Relaxed structures from a DFT study of an adlayer of Cp on Al-terminated γ-TiAl(110)

They can include metastable forms and reference structures, such as a clean host or a free molecule. Learned potentials proposed many of the starting structures, and made any amorphous part.

A slab (Al48C5H5Ti36), relaxed in rev-vdW-DF2 with the first 48 atoms held:
94
Lattice="12.1905 0 0 -4.0635 11.2331 0 0 0 27.5" pbc="T T F"
Al 0 1.404 6
Al 4.064 1.404 6
Al 8.127 1.404 6
Al 0 4.212 6
Al 4.064 4.212 6
Al 8.127 4.212 6
Al 0 7.021 6
Al 4.064 7.021 6
Al 8.127 7.021 6
Al 0 9.829 6
Al 4.064 9.829 6
Al 8.127 9.829 6
Ti 2.032 0 7.404
Ti 6.095 0 7.404
Ti 10.159 0 7.404
Ti 2.032 2.808 7.404
Ti 6.095 2.808 7.404
Ti 10.159 2.808 7.404
Ti -2.032 5.617 7.404
Ti 2.032 5.617 7.404
Ti 6.095 5.617 7.404
Ti -2.032 8.425 7.404
Ti 2.032 8.425 7.404
Ti 6.095 8.425 7.404
Al 0 1.404 8.808
Al 4.064 1.404 8.808
Al 8.127 1.404 8.808
Al 0 4.212 8.808
Al 4.064 4.212 8.808
Al 8.127 4.212 8.808
Al 0 7.021 8.808
Al 4.064 7.021 8.808
Al 8.127 7.021 8.808
Al 0 9.829 8.808
Al 4.064 9.829 8.808
Al 8.127 9.829 8.808
Ti 2.032 0 10.212
Ti 6.095 0 10.212
Ti 10.159 0 10.212
Ti 2.032 2.808 10.212
Ti 6.095 2.808 10.212
Ti 10.159 2.808 10.212
Ti -2.032 5.617 10.212
Ti 2.032 5.617 10.212
Ti 6.095 5.617 10.212
Ti -2.032 8.425 10.212
Ti 2.032 8.425 10.212
Ti 6.095 8.425 10.212
Al 0.003 1.411 11.635
Al 4.06 1.396 11.629
Al 8.127 1.411 11.635
Al 0.01 4.22 11.644
Al 4.064 4.205 11.63
Al 8.118 4.218 11.639
Al 0.01 7.013 11.643
Al 4.066 7.029 11.631
Al 8.118 7.015 11.639
Al -0.001 9.819 11.635
Al 4.066 9.837 11.63
Al 8.125 9.825 11.634
Ti 10.171 0.011 13.042
Ti 2.056 2.81 13.049
Ti 6.073 2.803 13.037
Ti 2.058 8.424 13.048
Ti 6.077 8.43 13.041
Ti -2.043 11.224 13.039
Ti 2.026 11.231 13.035
Ti 10.161 2.822 13.051
Ti 2.108 5.617 13.083
Ti 6.045 5.618 13.058
Ti 10.154 5.616 13.058
Ti -2.036 8.41 13.05
Al 4.056 1.377 14.346
Al 4.065 9.857 14.346
Al 0.009 1.415 14.364
Al 8.119 1.415 14.358
Al 0.027 4.221 14.36
Al 8.094 4.213 14.363
Al 0.026 7.015 14.359
Al 8.096 7.017 14.362
Al 0.003 9.815 14.358
Al 8.119 9.821 14.364
Al 4.061 4.188 14.551
Al 4.055 7.047 14.554
H 6.202 5.734 16.701
C 4.36 4.47 16.819
C 5.119 5.669 16.777
C 4.221 6.767 16.843
H 4.779 3.477 16.982
C 2.979 4.84 16.979
C 2.897 6.232 16.992
H 4.517 7.799 17.034
H 2.146 4.146 17.057
H 1.986 6.821 17.075

A slab (Al48C5H5Ti36), relaxed in rev-vdW-DF2 with the first 48 atoms held:
94
Lattice="12.1905 0 0 -4.0635 11.2331 0 0 0 27.5" pbc="T T F"
Al 0 1.404 6
Al 4.064 1.404 6
Al 8.127 1.404 6
Al 0 4.212 6
Al 4.064 4.212 6
Al 8.127 4.212 6
Al 0 7.021 6
Al 4.064 7.021 6
Al 8.127 7.021 6
Al 0 9.829 6
Al 4.064 9.829 6
Al 8.127 9.829 6
Ti 2.032 0 7.404
Ti 6.095 0 7.404
Ti 10.159 0 7.404
Ti 2.032 2.808 7.404
Ti 6.095 2.808 7.404
Ti 10.159 2.808 7.404
Ti -2.032 5.617 7.404
Ti 2.032 5.617 7.404
Ti 6.095 5.617 7.404
Ti -2.032 8.425 7.404
Ti 2.032 8.425 7.404
Ti 6.095 8.425 7.404
Al 0 1.404 8.808
Al 4.064 1.404 8.808
Al 8.127 1.404 8.808
Al 0 4.212 8.808
Al 4.064 4.212 8.808
Al 8.127 4.212 8.808
Al 0 7.021 8.808
Al 4.064 7.021 8.808
Al 8.127 7.021 8.808
Al 0 9.829 8.808
Al 4.064 9.829 8.808
Al 8.127 9.829 8.808
Ti 2.032 0 10.212
Ti 6.095 0 10.212
Ti 10.159 0 10.212
Ti 2.032 2.808 10.212
Ti 6.095 2.808 10.212
Ti 10.159 2.808 10.212
Ti -2.032 5.617 10.212
Ti 2.032 5.617 10.212
Ti 6.095 5.617 10.212
Ti -2.032 8.425 10.212
Ti 2.032 8.425 10.212
Ti 6.095 8.425 10.212
Al 0.003 1.411 11.635
Al 4.06 1.396 11.629
Al 8.127 1.41 11.635
Al 0.01 4.22 11.644
Al 4.064 4.205 11.63
Al 8.118 4.218 11.639
Al 0.01 7.013 11.643
Al 4.065 7.029 11.631
Al 8.118 7.015 11.639
Al -0.001 9.819 11.635
Al 4.066 9.837 11.63
Al 8.125 9.825 11.634
Ti 10.171 0.011 13.042
Ti 2.057 2.81 13.05
Ti 6.074 2.803 13.037
Ti -2.035 8.41 13.05
Ti 2.057 8.424 13.047
Ti 6.077 8.43 13.041
Ti -2.043 11.224 13.039
Ti 2.027 11.231 13.035
Ti 10.16 2.822 13.05
Ti 2.109 5.616 13.085
Ti 6.045 5.618 13.059
Ti 10.154 5.616 13.058
Al 4.056 1.377 14.346
Al 4.066 9.857 14.345
Al 0.009 1.415 14.364
Al 8.119 1.415 14.358
Al 0.027 4.221 14.36
Al 8.094 4.213 14.363
Al 0.026 7.015 14.359
Al 8.097 7.017 14.362
Al 0.003 9.815 14.358
Al 8.119 9.821 14.364
Al 4.064 4.188 14.551
Al 4.054 7.048 14.553
H 6.207 5.79 16.708
C 4.4 4.476 16.814
C 5.126 5.695 16.78
C 4.198 6.768 16.848
H 4.846 3.493 16.971
H 2.194 4.091 17.045
C 3.009 4.808 16.97
C 2.888 6.197 16.988
H 4.464 7.808 17.043
H 1.961 6.76 17.07

A slab (Al48C5H5Ti36), relaxed in rev-vdW-DF2 with the first 48 atoms held:
94
Lattice="12.1905 0 0 -4.0635 11.2331 0 0 0 27.5" pbc="T T F"
Al 0 1.404 6
Al 4.064 1.404 6
Al 8.127 1.404 6
Al 0 4.212 6
Al 4.064 4.212 6
Al 8.127 4.212 6
Al 0 7.021 6
Al 4.064 7.021 6
Al 8.127 7.021 6
Al 0 9.829 6
Al 4.064 9.829 6
Al 8.127 9.829 6
Ti 2.032 0 7.404
Ti 6.095 0 7.404
Ti 10.159 0 7.404
Ti 2.032 2.808 7.404
Ti 6.095 2.808 7.404
Ti 10.159 2.808 7.404
Ti -2.032 5.617 7.404
Ti 2.032 5.617 7.404
Ti 6.095 5.617 7.404
Ti -2.032 8.425 7.404
Ti 2.032 8.425 7.404
Ti 6.095 8.425 7.404
Al 0 1.404 8.808
Al 4.064 1.404 8.808
Al 8.127 1.404 8.808
Al 0 4.212 8.808
Al 4.064 4.212 8.808
Al 8.127 4.212 8.808
Al 0 7.021 8.808
Al 4.064 7.021 8.808
Al 8.127 7.021 8.808
Al 0 9.829 8.808
Al 4.064 9.829 8.808
Al 8.127 9.829 8.808
Ti 2.032 0 10.212
Ti 6.095 0 10.212
Ti 10.159 0 10.212
Ti 2.032 2.808 10.212
Ti 6.095 2.808 10.212
Ti 10.159 2.808 10.212
Ti -2.032 5.617 10.212
Ti 2.032 5.617 10.212
Ti 6.095 5.617 10.212
Ti -2.032 8.425 10.212
Ti 2.032 8.425 10.212
Ti 6.095 8.425 10.212
Al -0.002 1.396 11.629
Al 4.064 1.414 11.635
Al 8.129 1.408 11.633
Al -0.002 4.205 11.63
Al 4.054 4.219 11.644
Al 8.136 4.219 11.639
Al 0 7.028 11.63
Al 4.053 7.013 11.643
Al 8.136 7.016 11.639
Al 0.003 9.837 11.629
Al 4.06 9.822 11.635
Al 8.128 9.822 11.635
Ti 2.037 0.002 13.036
Ti 6.106 0.01 13.039
Ti 2.004 2.809 13.049
Ti 6.101 2.824 13.05
Ti 10.176 2.803 13.039
Ti -2.008 8.43 13.039
Ti 2.008 8.423 13.048
Ti 6.083 11.222 13.042
Ti -1.982 5.617 13.057
Ti 1.955 5.616 13.084
Ti 6.1 5.617 13.058
Ti 6.092 8.411 13.051
Al -0.002 1.376 14.345
Al 0.008 9.857 14.346
Al 4.061 1.419 14.358
Al 8.136 1.412 14.364
Al 4.038 4.218 14.359
Al 8.16 4.217 14.363
Al 4.036 7.011 14.359
Al 8.159 7.021 14.362
Al 4.054 9.819 14.365
Al 8.135 9.818 14.357
Al 0.003 4.186 14.552
Al 0.008 7.046 14.553
H 10.048 5.646 16.698
C -0.245 4.466 16.828
C -1.058 5.63 16.777
C -0.211 6.767 16.834
H -0.619 3.457 17.003
C 1.117 4.899 16.986
C 1.137 6.293 16.989
H -0.554 7.787 17.015
H 1.981 4.243 17.066
H 2.021 6.923 17.071

A slab (Al48C5H5Ti36), relaxed in rev-vdW-DF2 with the first 48 atoms held:
94
Lattice="12.1905 0 0 -4.0635 11.2331 0 0 0 27.5" pbc="T T F"
Al 0 1.404 6
Al 4.064 1.404 6
Al 8.127 1.404 6
Al 0 4.212 6
Al 4.064 4.212 6
Al 8.127 4.212 6
Al 0 7.021 6
Al 4.064 7.021 6
Al 8.127 7.021 6
Al 0 9.829 6
Al 4.064 9.829 6
Al 8.127 9.829 6
Ti 2.032 0 7.404
Ti 6.095 0 7.404
Ti 10.159 0 7.404
Ti 2.032 2.808 7.404
Ti 6.095 2.808 7.404
Ti 10.159 2.808 7.404
Ti -2.032 5.617 7.404
Ti 2.032 5.617 7.404
Ti 6.095 5.617 7.404
Ti -2.032 8.425 7.404
Ti 2.032 8.425 7.404
Ti 6.095 8.425 7.404
Al 0 1.404 8.808
Al 4.064 1.404 8.808
Al 8.127 1.404 8.808
Al 0 4.212 8.808
Al 4.064 4.212 8.808
Al 8.127 4.212 8.808
Al 0 7.021 8.808
Al 4.064 7.021 8.808
Al 8.127 7.021 8.808
Al 0 9.829 8.808
Al 4.064 9.829 8.808
Al 8.127 9.829 8.808
Ti 2.032 0 10.212
Ti 6.095 0 10.212
Ti 10.159 0 10.212
Ti 2.032 2.808 10.212
Ti 6.095 2.808 10.212
Ti 10.159 2.808 10.212
Ti -2.032 5.617 10.212
Ti 2.032 5.617 10.212
Ti 6.095 5.617 10.212
Ti -2.032 8.425 10.212
Ti 2.032 8.425 10.212
Ti 6.095 8.425 10.212
Al 0.002 1.411 11.63
Al 4.062 1.4 11.634
Al 8.127 1.394 11.635
Al 0 4.218 11.634
Al 4.066 4.219 11.635
Al 8.124 4.204 11.629
Al -0.009 7.026 11.639
Al 4.074 7.028 11.644
Al 8.128 7.013 11.63
Al -0.009 9.823 11.639
Al 4.073 9.821 11.643
Al 8.129 9.837 11.631
Ti 2.013 0.005 13.041
Ti 2.044 2.819 13.042
Ti 6.084 2.799 13.039
Ti 10.154 2.806 13.035
Ti 6.12 5.618 13.05
Ti 10.137 5.611 13.036
Ti 2.028 11.218 13.05
Ti 6.121 11.232 13.048
Ti 2.033 5.63 13.05
Ti -2.082 8.427 13.059
Ti 2.027 8.424 13.058
Ti 6.172 8.424 13.084
Al 0.002 1.431 14.346
Al 8.12 4.184 14.346
Al 4.055 1.396 14.364
Al 8.13 1.39 14.358
Al -0.008 4.223 14.358
Al 4.072 4.223 14.364
Al -0.033 7.021 14.363
Al 4.09 7.029 14.36
Al -0.03 9.825 14.361
Al 4.089 9.822 14.359
Al 8.129 6.996 14.55
Al 8.117 9.855 14.554
H -1.917 8.611 16.707
C 8.479 7.282 16.811
C -2.996 8.507 16.779
C 8.257 9.572 16.849
H 8.934 6.302 16.963
H 6.277 6.877 17.041
C 7.085 7.601 16.967
C 6.952 8.989 16.987
H -3.677 10.613 17.045
H 6.021 9.544 17.07

A slab (Al48C10H10Ti36), relaxed in rev-vdW-DF2 with the first 48 atoms held:
104
Lattice="12.1905 0 0 -4.0635 11.2331 0 0 0 27.5" pbc="T T F"
Al 0 1.404 6
Al 4.064 1.404 6
Al 8.127 1.404 6
Al 0 4.212 6
Al 4.064 4.212 6
Al 8.127 4.212 6
Al 0 7.021 6
Al 4.064 7.021 6
Al 8.127 7.021 6
Al 0 9.829 6
Al 4.064 9.829 6
Al 8.127 9.829 6
Ti 2.032 0 7.404
Ti 6.095 0 7.404
Ti 10.159 0 7.404
Ti 2.032 2.808 7.404
Ti 6.095 2.808 7.404
Ti 10.159 2.808 7.404
Ti -2.032 5.617 7.404
Ti 2.032 5.617 7.404
Ti 6.095 5.617 7.404
Ti -2.032 8.425 7.404
Ti 2.032 8.425 7.404
Ti 6.095 8.425 7.404
Al 0 1.404 8.808
Al 4.064 1.404 8.808
Al 8.127 1.404 8.808
Al 0 4.212 8.808
Al 4.064 4.212 8.808
Al 8.127 4.212 8.808
Al 0 7.021 8.808
Al 4.064 7.021 8.808
Al 8.127 7.021 8.808
Al 0 9.829 8.808
Al 4.064 9.829 8.808
Al 8.127 9.829 8.808
Ti 2.032 0 10.212
Ti 6.095 0 10.212
Ti 10.159 0 10.212
Ti 2.032 2.808 10.212
Ti 6.095 2.808 10.212
Ti 10.159 2.808 10.212
Ti -2.032 5.617 10.212
Ti 2.032 5.617 10.212
Ti 6.095 5.617 10.212
Ti -2.032 8.425 10.212
Ti 2.032 8.425 10.212
Ti 6.095 8.425 10.212
Al -0.011 1.388 11.635
Al 4.072 1.41 11.639
Al 8.129 1.415 11.628
Al -0.006 4.199 11.629
Al 4.055 4.211 11.643
Al 8.139 4.226 11.631
Al 0.002 7.031 11.628
Al 4.052 7.005 11.635
Al 8.136 7.027 11.639
Al 0.012 9.843 11.631
Al 4.057 9.816 11.63
Al 8.118 9.828 11.643
Ti 2.042 0.003 13.043
Ti 6.127 2.827 13.043
Ti 10.153 2.8 13.032
Ti -1.977 5.629 13.048
Ti 6.105 5.62 13.044
Ti -1.999 8.443 13.042
Ti 2.025 8.417 13.031
Ti 6.151 0.013 13.051
Ti 1.997 2.796 13.051
Ti 1.949 5.605 13.074
Ti 6.06 8.413 13.052
Ti 6.013 11.221 13.076
Al -0.029 1.368 14.336
Al 4.088 1.421 14.35
Al 4.047 4.206 14.348
Al 8.167 4.243 14.342
Al 4.033 6.985 14.336
Al 8.111 9.822 14.348
Al 0.04 9.86 14.341
Al 8.153 7.038 14.351
Al 8.153 1.436 14.541
Al -0.013 4.18 14.539
Al 0.026 7.052 14.541
Al 4.046 9.797 14.536
H 5.981 0.304 16.71
H 10.055 5.827 16.691
C 7.053 0.136 16.777
C -0.356 4.476 16.802
C -1.058 5.71 16.77
C -0.109 6.763 16.847
C 3.632 10.104 16.795
C 8.052 1.143 16.851
H 3.121 9.151 16.931
C 5.043 10.338 16.944
C 9.32 0.484 16.975
H -0.823 3.502 16.954
H 1.84 4.045 17.044
C 1.04 4.778 16.969
C 1.188 6.164 16.993
H -0.355 7.807 17.041
H 5.808 9.567 17.012
H 10.286 0.978 17.053
H 7.859 2.197 17.053
H 2.128 6.704 17.081

A slab (Al48C10H10Ti36), relaxed in rev-vdW-DF2 with the first 48 atoms held:
104
Lattice="12.1905 0 0 -4.0635 11.2331 0 0 0 27.5" pbc="T T F"
Al 0 1.404 6
Al 4.064 1.404 6
Al 8.127 1.404 6
Al 0 4.212 6
Al 4.064 4.212 6
Al 8.127 4.212 6
Al 0 7.021 6
Al 4.064 7.021 6
Al 8.127 7.021 6
Al 0 9.829 6
Al 4.064 9.829 6
Al 8.127 9.829 6
Ti 2.032 0 7.404
Ti 6.095 0 7.404
Ti 10.159 0 7.404
Ti 2.032 2.808 7.404
Ti 6.095 2.808 7.404
Ti 10.159 2.808 7.404
Ti -2.032 5.617 7.404
Ti 2.032 5.617 7.404
Ti 6.095 5.617 7.404
Ti -2.032 8.425 7.404
Ti 2.032 8.425 7.404
Ti 6.095 8.425 7.404
Al 0 1.404 8.808
Al 4.064 1.404 8.808
Al 8.127 1.404 8.808
Al 0 4.212 8.808
Al 4.064 4.212 8.808
Al 8.127 4.212 8.808
Al 0 7.021 8.808
Al 4.064 7.021 8.808
Al 8.127 7.021 8.808
Al 0 9.829 8.808
Al 4.064 9.829 8.808
Al 8.127 9.829 8.808
Ti 2.032 0 10.212
Ti 6.095 0 10.212
Ti 10.159 0 10.212
Ti 2.032 2.808 10.212
Ti 6.095 2.808 10.212
Ti 10.159 2.808 10.212
Ti -2.032 5.617 10.212
Ti 2.032 5.617 10.212
Ti 6.095 5.617 10.212
Ti -2.032 8.425 10.212
Ti 2.032 8.425 10.212
Ti 6.095 8.425 10.212
Al 0.004 1.415 11.629
Al 4.053 1.391 11.632
Al 8.136 1.408 11.643
Al 0.011 4.226 11.632
Al 4.059 4.202 11.629
Al 8.118 4.208 11.643
Al 0.008 7.023 11.638
Al 4.066 7.034 11.63
Al 8.115 7.005 11.634
Al -0.008 9.826 11.638
Al 4.076 9.844 11.634
Al 8.124 9.816 11.63
Ti 6.095 0.002 13.044
Ti 2.032 2.808 13.027
Ti -2.031 5.614 13.044
Ti -2.06 8.407 13.041
Ti 2.06 8.443 13.041
Ti 6.096 8.425 13.043
Ti 10.239 0.009 13.073
Ti 6.061 2.796 13.051
Ti 10.192 2.821 13.05
Ti 2.087 5.629 13.05
Ti 6.015 5.607 13.073
Ti -2.088 11.221 13.05
Al 4.028 1.374 14.342
Al 8.148 1.414 14.349
Al 0.035 4.243 14.342
Al 8.106 4.202 14.349
Al 8.092 6.985 14.335
Al 4.098 9.864 14.335
Al 0.022 7.033 14.352
Al -0.022 9.816 14.352
Al 0.01 1.434 14.54
Al 4.053 4.183 14.539
Al 4.085 7.055 14.541
Al 8.107 9.795 14.541
H 1.929 5.731 16.694
H -1.929 11.139 16.694
C 0.268 1.135 16.821
C 3.783 4.483 16.819
C 3.011 5.674 16.774
C 3.9 6.78 16.834
C 8.302 10.069 16.831
C -3.012 11.185 16.774
C 11.085 0.737 16.979
H 0.665 2.136 16.992
H 3.375 3.485 16.987
C 5.16 4.866 16.977
C 5.23 6.258 16.985
H 3.593 7.811 17.018
H 8.619 9.042 17.014
C 6.966 10.578 16.984
H 10.238 1.415 17.056
H 6 4.179 17.054
H 6.137 6.854 17.065
H 6.066 9.973 17.064

A slab (Al48C10H10Ti36), relaxed in rev-vdW-DF2 with the first 48 atoms held:
104
Lattice="12.1905 0 0 -4.0635 11.2331 0 0 0 27.5" pbc="T T F"
Al 0 1.404 6
Al 4.064 1.404 6
Al 8.127 1.404 6
Al 0 4.212 6
Al 4.064 4.212 6
Al 8.127 4.212 6
Al 0 7.021 6
Al 4.064 7.021 6
Al 8.127 7.021 6
Al 0 9.829 6
Al 4.064 9.829 6
Al 8.127 9.829 6
Ti 2.032 0 7.404
Ti 6.095 0 7.404
Ti 10.159 0 7.404
Ti 2.032 2.808 7.404
Ti 6.095 2.808 7.404
Ti 10.159 2.808 7.404
Ti -2.032 5.617 7.404
Ti 2.032 5.617 7.404
Ti 6.095 5.617 7.404
Ti -2.032 8.425 7.404
Ti 2.032 8.425 7.404
Ti 6.095 8.425 7.404
Al 0 1.404 8.808
Al 4.064 1.404 8.808
Al 8.127 1.404 8.808
Al 0 4.212 8.808
Al 4.064 4.212 8.808
Al 8.127 4.212 8.808
Al 0 7.021 8.808
Al 4.064 7.021 8.808
Al 8.127 7.021 8.808
Al 0 9.829 8.808
Al 4.064 9.829 8.808
Al 8.127 9.829 8.808
Ti 2.032 0 10.212
Ti 6.095 0 10.212
Ti 10.159 0 10.212
Ti 2.032 2.808 10.212
Ti 6.095 2.808 10.212
Ti 10.159 2.808 10.212
Ti -2.032 5.617 10.212
Ti 2.032 5.617 10.212
Ti 6.095 5.617 10.212
Ti -2.032 8.425 10.212
Ti 2.032 8.425 10.212
Ti 6.095 8.425 10.212
Al -0.012 1.389 11.634
Al 4.072 1.406 11.637
Al 8.13 1.418 11.63
Al -0.002 4.199 11.629
Al 4.055 4.21 11.638
Al 8.139 4.227 11.635
Al 0.004 7.032 11.629
Al 4.053 7.008 11.632
Al 8.136 7.024 11.642
Al 0.011 9.842 11.632
Al 4.059 9.818 11.63
Al 8.118 9.825 11.642
Ti 2.006 2.79 13.038
Ti 6.122 2.826 13.042
Ti 10.161 2.808 13.044
Ti 6.095 5.618 13.044
Ti -2.001 8.437 13.048
Ti 2.029 8.424 13.029
Ti -2.032 11.231 13.044
Ti 6.151 0.012 13.051
Ti -1.951 5.625 13.073
Ti 1.975 5.608 13.051
Ti 6.063 8.412 13.051
Ti 6.015 11.224 13.073
Al -0.035 1.369 14.335
Al 8.161 4.246 14.336
Al 4.032 6.991 14.34
Al 8.149 7.03 14.348
Al 8.107 9.82 14.349
Al 0.035 9.859 14.342
Al 4.084 1.416 14.351
Al 4.04 4.201 14.353
Al 8.15 1.438 14.54
Al -0.012 4.18 14.539
Al 0.001 7.052 14.541
Al 4.052 9.799 14.538
H 5.99 0.175 16.695
H 2.139 5.762 16.701
C 7.071 0.083 16.773
C 7.995 1.159 16.84
C 0.322 4.464 16.808
C 1.058 5.678 16.776
C 0.138 6.757 16.844
C 3.739 10.099 16.81
C 9.307 0.592 16.986
H 7.722 2.197 17.031
H 0.761 3.478 16.962
H 10.302 4.097 17.036
C -1.067 4.807 16.963
C -1.177 6.197 16.983
H 0.408 7.796 17.038
H 3.298 9.115 16.969
H 5.946 9.722 17.044
C 5.128 10.436 16.97
H 10.234 1.156 17.068
H -2.099 6.768 17.063

A slab (Al48C10H10Ti36), relaxed in rev-vdW-DF2 with the first 48 atoms held:
104
Lattice="12.1905 0 0 -4.0635 11.2331 0 0 0 27.5" pbc="T T F"
Al 0 1.404 6
Al 4.064 1.404 6
Al 8.127 1.404 6
Al 0 4.212 6
Al 4.064 4.212 6
Al 8.127 4.212 6
Al 0 7.021 6
Al 4.064 7.021 6
Al 8.127 7.021 6
Al 0 9.829 6
Al 4.064 9.829 6
Al 8.127 9.829 6
Ti 2.032 0 7.404
Ti 6.095 0 7.404
Ti 10.159 0 7.404
Ti 2.032 2.808 7.404
Ti 6.095 2.808 7.404
Ti 10.159 2.808 7.404
Ti -2.032 5.617 7.404
Ti 2.032 5.617 7.404
Ti 6.095 5.617 7.404
Ti -2.032 8.425 7.404
Ti 2.032 8.425 7.404
Ti 6.095 8.425 7.404
Al 0 1.404 8.808
Al 4.064 1.404 8.808
Al 8.127 1.404 8.808
Al 0 4.212 8.808
Al 4.064 4.212 8.808
Al 8.127 4.212 8.808
Al 0 7.021 8.808
Al 4.064 7.021 8.808
Al 8.127 7.021 8.808
Al 0 9.829 8.808
Al 4.064 9.829 8.808
Al 8.127 9.829 8.808
Ti 2.032 0 10.212
Ti 6.095 0 10.212
Ti 10.159 0 10.212
Ti 2.032 2.808 10.212
Ti 6.095 2.808 10.212
Ti 10.159 2.808 10.212
Ti -2.032 5.617 10.212
Ti 2.032 5.617 10.212
Ti 6.095 5.617 10.212
Ti -2.032 8.425 10.212
Ti 2.032 8.425 10.212
Ti 6.095 8.425 10.212
Al -0.008 1.402 11.636
Al 4.071 1.385 11.633
Al 8.131 1.422 11.629
Al 0.008 4.215 11.636
Al 4.059 4.195 11.628
Al 8.12 4.231 11.634
Al 0.013 7.024 11.639
Al 4.059 7.021 11.624
Al 8.116 7.02 11.644
Al 0.012 9.829 11.644
Al 4.069 9.829 11.624
Al 8.114 9.826 11.639
Ti 10.124 0.012 13.046
Ti 2.049 2.784 13.037
Ti 6.093 2.809 13.038
Ti 10.142 2.833 13.041
Ti 2.066 5.609 13.044
Ti 2.082 8.432 13.047
Ti 6.049 8.417 13.044
Ti 6.186 0.001 13.071
Ti -2.01 5.63 13.052
Ti 6.004 5.615 13.072
Ti -2.033 8.425 13.055
Ti -2.052 11.219 13.051
Al 4.089 1.363 14.326
Al 8.102 4.252 14.328
Al 0.036 9.827 14.35
Al -0.021 1.411 14.354
Al 0.026 4.206 14.356
Al 0.044 7.032 14.362
Al 8.09 7.021 14.35
Al 8.083 9.82 14.363
Al 8.107 1.454 14.536
Al 4.075 4.164 14.536
Al 4.055 7.011 14.536
Al 4.079 9.84 14.529
H 10.248 0.391 16.676
H 1.93 5.463 16.665
C 9.177 0.232 16.759
C 8.186 1.246 16.841
C 3.874 4.366 16.818
C 3.012 5.493 16.758
C 3.808 6.665 16.836
C 4.463 10.204 16.808
C 6.917 0.597 17.005
H 8.391 2.301 17.028
H 3.541 3.341 16.984
C 5.213 4.858 17.004
C 5.172 6.25 17.018
H 3.408 7.66 17.029
H 4.982 9.258 16.963
C 3.058 10.452 16.992
H 5.956 1.101 17.094
H 6.104 4.24 17.09
H 6.03 6.912 17.118
H 2.281 9.694 17.081

A slab (Al48C15H15Ti36), relaxed in rev-vdW-DF2 with the first 48 atoms held:
114
Lattice="12.1905 0 0 -4.0635 11.2331 0 0 0 27.5" pbc="T T F"
Al 0 1.404 6
Al 4.064 1.404 6
Al 8.127 1.404 6
Al 0 4.212 6
Al 4.064 4.212 6
Al 8.127 4.212 6
Al 0 7.021 6
Al 4.064 7.021 6
Al 8.127 7.021 6
Al 0 9.829 6
Al 4.064 9.829 6
Al 8.127 9.829 6
Ti 2.032 0 7.404
Ti 6.095 0 7.404
Ti 10.159 0 7.404
Ti 2.032 2.808 7.404
Ti 6.095 2.808 7.404
Ti 10.159 2.808 7.404
Ti -2.032 5.617 7.404
Ti 2.032 5.617 7.404
Ti 6.095 5.617 7.404
Ti -2.032 8.425 7.404
Ti 2.032 8.425 7.404
Ti 6.095 8.425 7.404
Al 0 1.404 8.808
Al 4.064 1.404 8.808
Al 8.127 1.404 8.808
Al 0 4.212 8.808
Al 4.064 4.212 8.808
Al 8.127 4.212 8.808
Al 0 7.021 8.808
Al 4.064 7.021 8.808
Al 8.127 7.021 8.808
Al 0 9.829 8.808
Al 4.064 9.829 8.808
Al 8.127 9.829 8.808
Ti 2.032 0 10.212
Ti 6.095 0 10.212
Ti 10.159 0 10.212
Ti 2.032 2.808 10.212
Ti 6.095 2.808 10.212
Ti 10.159 2.808 10.212
Ti -2.032 5.617 10.212
Ti 2.032 5.617 10.212
Ti 6.095 5.617 10.212
Ti -2.032 8.425 10.212
Ti 2.032 8.425 10.212
Ti 6.095 8.425 10.212
Al -0.01 1.413 11.628
Al 4.07 1.412 11.638
Al 8.13 1.399 11.627
Al -0.012 4.208 11.641
Al 4.067 4.214 11.641
Al 8.136 4.221 11.637
Al -0.008 7.026 11.637
Al 4.062 7.008 11.637
Al 8.139 7.012 11.631
Al -0.002 9.838 11.63
Al 4.065 9.811 11.622
Al 8.129 9.836 11.624
Ti 2.009 0.012 13.04
Ti 2.021 2.813 13.042
Ti -2.023 8.435 13.023
Ti 2.012 8.419 13.049
Ti 6.139 8.409 13.028
Ti 2.067 11.225 13.036
Ti 6.078 11.226 13.016
Ti 6.156 2.809 13.072
Ti 10.125 2.817 13.057
Ti -2.028 5.619 13.068
Ti 1.976 5.616 13.076
Ti 6.133 5.612 13.057
Al -0.037 1.407 14.327
Al 4.076 1.41 14.34
Al 4.073 4.212 14.338
Al 4.078 7.008 14.337
Al 4.083 9.784 14.319
Al -0.008 9.856 14.337
Al 8.135 1.367 14.532
Al -0.002 4.2 14.518
Al 8.128 4.217 14.53
Al -0.047 7.043 14.55
Al 8.135 7.042 14.528
Al 8.078 9.852 14.476
C 8.388 7.64 16.72
C 8.682 9.06 16.695
H -2.512 9.497 16.665
C 8.353 1.533 16.791
C 9.036 2.779 16.83
H 10.115 2.903 16.794
C -0.205 6.732 16.812
H 8.83 0.564 16.943
C 6.947 1.812 16.933
C 8.069 3.812 16.912
C 0.295 4.486 16.902
H -1.823 5.179 16.855
C -0.765 5.421 16.852
C 1.222 6.582 16.929
H 9.152 6.89 16.922
H 6.158 1.063 16.961
C 6.779 3.192 16.999
H 2.514 4.784 17.021
C 1.521 5.223 16.969
H 1.939 7.401 16.954
H -0.76 7.648 17.019
C 7.479 9.747 16.971
H 0.193 3.419 17.098
H 5.83 3.718 17.074
C 7.003 7.516 17.063
H 7.374 10.827 17.07
H 8.273 4.854 17.158
H 6.462 6.576 17.174
C 6.449 8.791 17.176
H 5.403 9.017 17.372
